Relaxed structures: I4/mmm Pt2Si(112) on I-42d ZnGeAs2(110)

2 cells of Pt2Si(112) on 1 of ZnGeAs2(110), with [1-31] along [1-11]; the film is strained by +0.2% and −1.9% in the plane and +1.1% along its normal. The learned potential PET-MAD placed the film on the substrate, for up to three pairs of terminations. DFT then relaxed up to 6 Å on each side of the interface, with the rest of the substrate held and the rest of the film rigid, and the same atoms of each slab alone.

The interface (24 As, 12 Ge, 24 Pt, 12 Si and 12 Zn atoms), relaxed in r2SCAN+rVV10:
84
Lattice="6.8673 0 0 -2.2105 6.5018 0 0 0 48" pbc="T T F"
As 1.345 3.976 6.665
As 5.852 0.654 6.899
Zn -0.749 3.065 7.438
Ge 1.511 6.154 7.461
Zn 2.263 3.311 8.887
As 2.325 0.848 9.011
As 4.605 4.05 9.036
Ge -2.172 6.493 8.995
As 5.754 0.795 11.02
Ge 5.752 3.236 11.023
As 1.192 4.051 10.999
Zn 1.238 6.501 11.033
Zn 0 0 13.017
As 2.3 0.815 13.02
Ge 2.328 3.251 13.017
As 4.626 4.062 13.015
Ge 3.434 0 15.017
As 5.731 0.811 15.019
Zn -1.105 3.251 15.017
As 1.195 4.066 15.014
Ge 0 0 17.016
As 2.297 0.811 17.014
Zn 2.328 3.251 17.016
As 4.629 4.066 17.019
Zn 3.434 0 19.016
As 5.734 0.815 19.013
Ge -1.105 3.251 19.016
As 1.192 4.062 19.018
Zn 0 0 21.015
As 2.3 0.815 21.017
Ge 2.328 3.251 21.015
As 4.626 4.062 21.012
Ge 3.434 0 23.014
As 5.731 0.811 23.017
Zn -1.105 3.251 23.014
As 1.195 4.066 23.012
As 2.275 0.852 24.99
Zn 2.39 3.287 24.994
As 4.691 4.063 25.023
Ge 4.655 6.491 25.014
Zn 3.365 0.016 26.977
As 5.685 0.817 26.995
Ge -0.942 3.231 26.961
As 1.305 4.111 27.004
Zn 0.048 0.093 28.943
As 4.806 4.144 28.904
Ge 2.527 3.367 28.995
As 2.348 0.936 29.053
Pt 0.661 1.435 31.12
Pt 5.276 3.077 31.095
Pt 2.966 4.707 31.145
Pt 0.758 6.328 31.147
Si 5.237 0.657 31.169
Si 0.686 3.889 31.215
Si 1.822 0.638 33.133
Si 4.161 3.878 33.125
Pt 4.148 1.466 33.211
Pt 1.849 3.05 33.209
Pt -0.406 4.711 33.219
Pt 4.168 6.301 33.188
Si 5.273 0.628 35.221
Pt 0.696 1.426 35.206
Pt 5.298 3.081 35.212
Si 0.733 3.878 35.225
Pt 3.03 4.684 35.206
Pt 0.76 6.334 35.206
Si 1.836 0.63 37.249
Pt 4.142 1.442 37.237
Pt 1.862 3.075 37.238
Si 4.165 3.881 37.249
Pt -0.397 4.692 37.237
Pt 4.19 6.326 37.238
Pt 0.719 1.469 39.247
Pt 5.318 3.095 39.248
Pt 3.048 4.72 39.247
Pt 0.779 6.346 39.248
Si 5.286 0.653 39.328
Si 0.747 3.904 39.328
Pt 4.144 1.494 41.242
Pt 1.916 3.084 41.236
Pt -0.395 4.744 41.242
Pt 4.244 6.335 41.236
Si 1.862 0.663 41.345
Si 4.191 3.914 41.345

The strained slab of I4/mmm Pt2Si(112) alone (24 Pt and 12 Si atoms), relaxed in r2SCAN+rVV10:
36
Lattice="6.8673 0 0 -2.2105 6.5018 0 0 0 24" pbc="T T F"
Si 5.314 0.66 6.878
Si 0.775 3.911 6.878
Pt 0.712 1.497 7.002
Pt 5.376 3.074 7.002
Pt 3.041 4.748 7.002
Pt 0.838 6.325 7.002
Si 1.881 0.663 8.917
Si 4.209 3.914 8.917
Pt 4.177 1.477 8.981
Pt 1.913 3.099 8.981
Pt -0.362 4.728 8.981
Pt 4.241 6.35 8.981
Si 5.316 0.666 10.971
Pt 0.753 1.475 10.985
Pt 5.34 3.108 10.985
Si 0.778 3.917 10.971
Pt 3.082 4.726 10.985
Pt 0.801 6.359 10.985
Si 1.883 0.667 13.021
Pt 4.189 1.478 13.009
Pt 1.909 3.112 13.01
Si 4.212 3.918 13.021
Pt -0.35 4.729 13.009
Pt 4.237 6.363 13.01
Pt 0.766 1.506 15.018
Pt 5.365 3.131 15.019
Pt 3.095 4.757 15.018
Pt 0.826 6.382 15.019
Si 5.333 0.69 15.1
Si 0.794 3.941 15.1
Pt 4.191 1.53 17.013
Pt 1.963 3.121 17.008
Pt -0.348 4.781 17.013
Pt 4.291 6.372 17.008
Si 1.909 0.7 17.116
Si 4.238 3.951 17.116
